Relaxed structures from a DFT study of these cases:
- Ru (P63/mmc)
- pseudomorphic Ru on Pd(110)

They can include metastable forms and reference structures, such as a clean host or a free molecule. Learned potentials proposed many of the starting structures, and made any amorphous part.

Whole layers (Pd11Ru), relaxed in PBEsol with the first 3 atoms held:
12
Lattice="2.7403 0 0 0 3.8754 0 0 0 35.6618" pbc="T T F"
Pd 0 0 1.992
Pd 1.37 1.938 3.362
Pd 0 0 4.733
Pd 1.37 1.938 6.112
Pd 0 0 7.476
Pd 1.37 1.938 8.853
Pd 0 0 10.219
Pd 1.37 1.938 11.598
Pd 0 0 12.964
Pd 1.37 1.938 14.318
Pd 0 0 15.852
Ru 1.37 1.938 16.858

Whole layers (Pd11Ru), relaxed in rev-vdW-DF2 with the first 3 atoms held:
12
Lattice="2.769 0 0 0 3.916 0 0 0 36.0356" pbc="T T F"
Pd 0 0 2.013
Pd 1.385 1.958 3.398
Pd 0 0 4.782
Pd 1.385 1.958 6.177
Pd 0 0 7.555
Pd 1.385 1.958 8.946
Pd 0 0 10.326
Pd 1.385 1.958 11.72
Pd 0 0 13.1
Pd 1.385 1.958 14.467
Pd 0 0 16.02
Ru 1.385 1.958 17.031

Whole layers (Pd11Ru, net moment 5.1 μB), relaxed in RPBE with the first 3 atoms held:
12
Lattice="2.8144 0 0 0 3.9801 0 0 0 36.6255" pbc="T T F"
Pd 0 0 2.046
Pd 1.407 1.99 3.453
Pd 0 0 4.86
Pd 1.407 1.99 6.28
Pd 0 0 7.68
Pd 1.407 1.99 9.088
Pd 0 0 10.504
Pd 1.407 1.99 11.917
Pd 0 0 13.32
Pd 1.407 1.99 14.737
Pd 0 0 16.262
Ru 1.407 1.99 17.362

Whole layers (Pd11Ru, net moment 7.1 μB), relaxed in r2SCAN+rVV10 with the first 3 atoms held:
12
Lattice="2.7509 0 0 0 3.8904 0 0 0 35.8" pbc="T T F"
Pd 0 0 2
Pd 1.375 1.945 3.376
Pd 0 0 4.751
Pd 1.375 1.945 6.14
Pd 0 0 7.508
Pd 1.375 1.945 8.887
Pd 0 0 10.272
Pd 1.376 1.945 11.655
Pd 0 0 13.034
Pd 1.376 1.945 14.419
Pd 0 0 15.885
Ru 1.375 1.945 17.05

Whole layers (Pd11Ru2), relaxed in PBEsol with the first 3 atoms held:
13
Lattice="2.7403 0 0 0 3.8754 0 0 0 35.6618" pbc="T T F"
Pd 0 0 1.992
Pd 1.37 1.938 3.362
Pd 0 0 4.733
Pd 1.37 1.938 6.113
Pd 0 0 7.475
Pd 1.37 1.938 8.852
Pd 2.74 0 10.223
Pd 1.37 1.938 11.594
Pd 2.74 0 12.965
Pd 1.37 1.938 14.333
Pd 2.74 0 15.668
Ru 1.37 1.938 17.15
Ru 0 0 18.179

Whole layers (Pd11Ru2), relaxed in rev-vdW-DF2 with the first 3 atoms held:
13
Lattice="2.769 0 0 0 3.916 0 0 0 36.0356" pbc="T T F"
Pd 0 0 2.013
Pd 1.385 1.958 3.398
Pd 0 0 4.782
Pd 1.384 1.958 6.178
Pd 0 0 7.554
Pd 1.384 1.958 8.945
Pd 2.769 0 10.33
Pd 1.384 1.958 11.716
Pd 2.768 0 13.1
Pd 1.384 1.958 14.484
Pd 2.768 0 15.829
Ru 1.384 1.958 17.329
Ru 2.769 0 18.36

Whole layers (Pd11Ru2, net moment 2.3 μB), relaxed in RPBE with the first 3 atoms held:
13
Lattice="2.8144 0 0 0 3.9801 0 0 0 36.6255" pbc="T T F"
Pd 0 0 2.046
Pd 1.407 1.99 3.453
Pd 0 0 4.86
Pd 1.407 1.99 6.281
Pd 0 0 7.677
Pd 1.407 1.99 9.092
Pd 0 0 10.501
Pd 1.407 1.99 11.91
Pd 0 0 13.319
Pd 1.407 1.99 14.725
Pd 0 0 16.088
Ru 1.409 1.99 17.621
Ru 0.004 0 18.634

Whole layers (Pd11Ru2, net moment 3.9 μB), relaxed in r2SCAN+rVV10 with the first 3 atoms held:
13
Lattice="2.7509 0 0 0 3.8904 0 0 0 35.8" pbc="T T F"
Pd 0 0 2
Pd 1.375 1.945 3.376
Pd 0 0 4.751
Pd 1.377 1.945 6.141
Pd 0.003 0 7.507
Pd 1.38 1.945 8.892
Pd 0.006 0 10.27
Pd 1.383 1.945 11.65
Pd 0.008 0 13.029
Pd 1.385 1.945 14.404
Pd 0.01 0 15.748
Ru 1.385 1.945 17.242
Ru 0.01 0 18.263

Whole layers (Pd11Ru2, net moment 4 μB), relaxed in r2SCAN+rVV10 with the first 3 atoms held:
13
Lattice="2.7509 0 0 0 3.8904 0 0 0 35.8" pbc="T T F"
Pd 0 0 2
Pd 1.375 1.945 3.376
Pd 0 0 4.751
Pd 1.375 1.945 6.141
Pd 0 0 7.506
Pd 1.375 1.945 8.888
Pd 0 0 10.267
Pd 1.375 1.945 11.642
Pd 0 0 13.021
Pd 1.375 1.945 14.408
Pd 0 0 15.817
Ru 1.375 1.945 17.155
Ru 1.375 0 18.403

Whole layers (Pd11Ru2, net moment 5.6 μB), relaxed in r2SCAN+rVV10 with the first 3 atoms held:
13
Lattice="2.7509 0 0 0 3.8904 0 0 0 35.8" pbc="T T F"
Pd 0 0 2
Pd 1.375 1.945 3.376
Pd 0 0 4.751
Pd 1.375 1.945 6.141
Pd 0 0 7.505
Pd 1.375 1.945 8.891
Pd 0 0 10.262
Pd 1.375 1.945 11.646
Pd 0 0 13.015
Pd 1.375 1.945 14.434
Pd 0 0 15.733
Ru 0 1.945 17.418
Ru 1.375 0 18.29

Whole layers (Pd11Ru2, net moment 4.1 μB), relaxed in r2SCAN+rVV10 with the first 3 atoms held:
13
Lattice="2.7509 0 0 0 3.8904 0 0 0 35.8" pbc="T T F"
Pd 0 0 2
Pd 1.375 1.945 3.376
Pd 0 0 4.751
Pd 1.375 1.945 6.141
Pd 0 0 7.505
Pd 1.375 1.945 8.889
Pd 0 0 10.262
Pd 1.375 1.945 11.643
Pd 0 0 13.009
Pd 1.375 1.945 14.434
Pd 0 0 15.72
Ru 0 1.945 17.465
Ru 0 0 18.681

Whole layers (Pd11Ru3), relaxed in PBEsol with the first 3 atoms held:
14
Lattice="2.7403 0 0 0 3.8754 0 0 0 35.6618" pbc="T T F"
Pd 0 0 1.992
Pd 1.37 1.938 3.362
Pd 0 0 4.733
Pd 1.37 1.938 6.111
Pd 2.74 0 7.475
Pd 1.37 1.938 8.847
Pd 2.74 0 10.224
Pd 1.369 1.938 11.588
Pd 2.739 0 12.968
Pd 1.369 1.938 14.354
Pd 2.739 0 15.715
Ru 1.368 1.938 17.065
Ru 2.738 0 18.413
Ru 1.368 1.938 19.496

Whole layers (Pd11Ru3), relaxed in rev-vdW-DF2 with the first 3 atoms held:
14
Lattice="2.769 0 0 0 3.916 0 0 0 36.0356" pbc="T T F"
Pd 0 0 2.013
Pd 1.385 1.958 3.398
Pd 0 0 4.782
Pd 1.385 1.958 6.177
Pd 0.001 0 7.554
Pd 1.386 1.958 8.94
Pd 0.002 0 10.332
Pd 1.387 1.958 11.71
Pd 0.003 0 13.105
Pd 1.387 1.958 14.506
Pd 0.003 0 15.877
Ru 1.388 1.958 17.239
Ru 0.006 0 18.596
Ru 1.391 1.958 19.684

Whole layers (Pd11Ru3, net moment 2.3 μB), relaxed in RPBE with the first 3 atoms held:
14
Lattice="2.8144 0 0 0 3.9801 0 0 0 36.6255" pbc="T T F"
Pd 0 0 2.046
Pd 1.407 1.99 3.453
Pd 0 0 4.86
Pd 1.406 1.99 6.28
Pd 2.813 0 7.676
Pd 1.405 1.99 9.087
Pd 2.812 0 10.502
Pd 1.404 1.99 11.903
Pd 2.811 0 13.322
Pd 1.404 1.99 14.749
Pd 2.811 0 16.141
Ru 1.403 1.99 17.515
Ru 2.809 0 18.89
Ru 1.402 1.99 19.962

Whole layers (Pd11Ru3, net moment 3.6 μB), relaxed in r2SCAN+rVV10 with the first 3 atoms held:
14
Lattice="2.7509 0 0 0 3.8904 0 0 0 35.8" pbc="T T F"
Pd 0 0 2
Pd 1.375 1.945 3.376
Pd 0 0 4.751
Pd 1.375 1.945 6.141
Pd 2.75 0 7.507
Pd 1.375 1.945 8.889
Pd 2.75 0 10.27
Pd 1.374 1.945 11.648
Pd 2.75 0 13.023
Pd 1.374 1.945 14.417
Pd 2.749 0 15.824
Ru 1.374 1.945 17.049
Ru 1.373 0 18.547
Ru 2.749 1.945 19.329

Whole layers (Pd11Ru3, net moment 5.6 μB), relaxed in r2SCAN+rVV10 with the first 3 atoms held:
14
Lattice="2.7509 0 0 0 3.8904 0 0 0 35.8" pbc="T T F"
Pd 0 0 2
Pd 1.375 1.945 3.376
Pd 0 0 4.751
Pd 1.375 1.945 6.142
Pd 0 0 7.509
Pd 1.375 1.945 8.89
Pd 0 0 10.274
Pd 1.375 1.945 11.651
Pd 0 0 13.033
Pd 1.375 1.945 14.424
Pd 0 0 15.852
Ru 1.375 1.945 17.058
Ru 1.375 0 18.691
Ru 1.375 1.945 19.902

Whole layers (Pd11Ru3, net moment 5 μB), relaxed in r2SCAN+rVV10 with the first 3 atoms held:
14
Lattice="2.7509 0 0 0 3.8904 0 0 0 35.8" pbc="T T F"
Pd 0 0 2
Pd 1.375 1.945 3.376
Pd 0 0 4.751
Pd 1.375 1.945 6.142
Pd 0 0 7.507
Pd 1.376 1.945 8.889
Pd 0.001 0 10.273
Pd 1.376 1.945 11.646
Pd 0.001 0 13.033
Pd 1.377 1.945 14.426
Pd 0.001 0 15.791
Ru 1.376 1.945 17.162
Ru 0.002 0 18.49
Ru 1.376 1.945 19.588

Whole layers (Pd11Ru3, net moment 6.2 μB), relaxed in r2SCAN+rVV10 with the first 3 atoms held:
14
Lattice="2.7509 0 0 0 3.8904 0 0 0 35.8" pbc="T T F"
Pd 0 0 2
Pd 1.375 1.945 3.376
Pd 0 0 4.751
Pd 1.375 1.945 6.141
Pd 0 0 7.506
Pd 1.375 1.945 8.89
Pd 0 0 10.262
Pd 1.375 1.945 11.649
Pd 0 0 13.012
Pd 1.375 1.945 14.443
Pd 0 0 15.731
Ru 0 1.945 17.379
Ru 1.375 0 18.311
Ru 1.375 1.945 19.712

Whole layers (Pd11Ru3, net moment 4.5 μB), relaxed in r2SCAN+rVV10 with the first 3 atoms held:
14
Lattice="2.7509 0 0 0 3.8904 0 0 0 35.8" pbc="T T F"
Pd 0 0 2
Pd 1.375 1.945 3.376
Pd 0 0 4.751
Pd 1.375 1.945 6.142
Pd 0 0 7.506
Pd 1.375 1.945 8.89
Pd 0 0 10.266
Pd 1.375 1.945 11.649
Pd 0 0 13.007
Pd 1.375 1.945 14.453
Pd 0 0 15.69
Ru 0 1.945 17.304
Ru 0 0 18.776
Ru 1.375 1.945 19.582

Whole layers (Pd11Ru3, net moment 6.8 μB), relaxed in r2SCAN+rVV10 with the first 3 atoms held:
14
Lattice="2.7509 0 0 0 3.8904 0 0 0 35.8" pbc="T T F"
Pd 0 0 2
Pd 1.375 1.945 3.376
Pd 0 0 4.751
Pd 1.375 1.945 6.141
Pd 0 0 7.505
Pd 1.375 1.945 8.892
Pd 0 0 10.264
Pd 1.375 1.945 11.652
Pd 0 0 13.017
Pd 1.375 1.945 14.45
Pd 0 0 15.741
Ru 0 1.945 17.306
Ru 0 0 19.004
Ru 0 1.945 20.187

Whole layers (Pd11Ru, net moment 6.5 μB), relaxed in r2SCAN+rVV10 with the first 3 atoms held:
12
Lattice="2.7509 0 0 0 3.8904 0 0 0 35.8" pbc="T T F"
Pd 0 0 2
Pd 1.375 1.945 3.376
Pd 0 0 4.751
Pd 1.375 1.945 6.142
Pd 0 0 7.506
Pd 1.375 1.945 8.896
Pd 0 0 10.273
Pd 1.375 1.945 11.648
Pd 0 0 13.035
Pd 1.375 1.945 14.416
Ru 0 0 15.747
Pd 1.375 1.945 17.069

Whole layers (Pd11Ru), relaxed in PBEsol with the first 3 atoms held:
12
Lattice="2.7403 0 0 0 3.8754 0 0 0 35.6618" pbc="T T F"
Pd 0 0 1.992
Pd 1.37 1.938 3.362
Pd 0 0 4.733
Pd 1.37 1.938 6.112
Pd 0 0 7.477
Pd 1.37 1.938 8.849
Pd 0 0 10.221
Pd 1.37 1.938 11.578
Pd 0 0 12.969
Pd 1.37 1.938 14.319
Ru 0 0 15.644
Pd 1.37 1.938 16.925

Whole layers (Pd11Ru), relaxed in rev-vdW-DF2 with the first 3 atoms held:
12
Lattice="2.769 0 0 0 3.916 0 0 0 36.0356" pbc="T T F"
Pd 0 0 2.013
Pd 1.385 1.958 3.398
Pd 0 0 4.782
Pd 1.385 1.958 6.177
Pd 0 0 7.557
Pd 1.385 1.958 8.942
Pd 0 0 10.33
Pd 1.385 1.958 11.699
Pd 0 0 13.105
Pd 1.385 1.958 14.47
Ru 0 0 15.801
Pd 1.385 1.958 17.104

Whole layers (Pd11Ru, net moment 3.4 μB), relaxed in RPBE with the first 3 atoms held:
12
Lattice="2.8144 0 0 0 3.9801 0 0 0 36.6255" pbc="T T F"
Pd 0 0 2.046
Pd 1.407 1.99 3.453
Pd 0 0 4.86
Pd 1.407 1.99 6.281
Pd 0 0 7.68
Pd 1.407 1.99 9.092
Pd 0 0 10.505
Pd 1.407 1.99 11.898
Pd 0 0 13.329
Pd 1.407 1.99 14.72
Ru 0 0 16.054
Pd 1.407 1.99 17.38
